Relaxed crystal structures

ZrCoNi (Imma), relaxed in r2SCAN:
{"group": "Imma", "cell": {"a": 4.911, "b": 4.805, "c": 7.03}, "sites": [["Zr", "4e", 0, 0.25, 0.6282], ["Co", "4a", 0, 0, 0], ["Ni", "4c", 0.25, 0.25, 0.25]]}

ZrNiAs (Pnma), relaxed in r2SCAN:
{"group": "Pnma", "cell": {"a": 6.497, "b": 3.879, "c": 7.29}, "sites": [["Zr", "4c", 0.0117, 0.25, 0.1877], ["Ni", "4c", 0.1655, 0.25, 0.575], ["As", "4c", 0.284, 0.25, 0.8955]]}

ZrCoAs (Pnma), relaxed in r2SCAN:
{"group": "Pnma", "cell": {"a": 6.517, "b": 3.842, "c": 7.223}, "sites": [["Zr", "4c", 0.0158, 0.25, 0.189], ["Co", "4c", 0.1369, 0.25, 0.5627], ["As", "4c", 0.271, 0.25, 0.8879]]}

ZrCuSi (Pnma), relaxed in r2SCAN:
{"group": "Pnma", "cell": {"a": 6.508, "b": 3.928, "c": 7.242}, "sites": [["Zr", "4c", 0.0079, 0.25, 0.196], ["Cu", "4c", 0.1728, 0.25, 0.5775], ["Si", "4c", 0.2807, 0.25, 0.9014]]}

ZrVCo (Amm2), relaxed in r2SCAN:
{"group": "Amm2", "cell": {"a": 8.006, "b": 5.104, "c": 8.799}, "sites": [["Zr", "4c", 0.1963, 0, 0], ["Zr", "4c", 0.3221, 0, 0.3307], ["V", "4c", 0.2637, 0, 0.6634], ["V", "4d", 0, 0.246, 0.2571], ["Co", "2a", 0, 0, 0.5031], ["Co", "2b", 0.5, 0, 0.8369], ["Co", "4e", 0.5, 0.2459, 0.08]]}
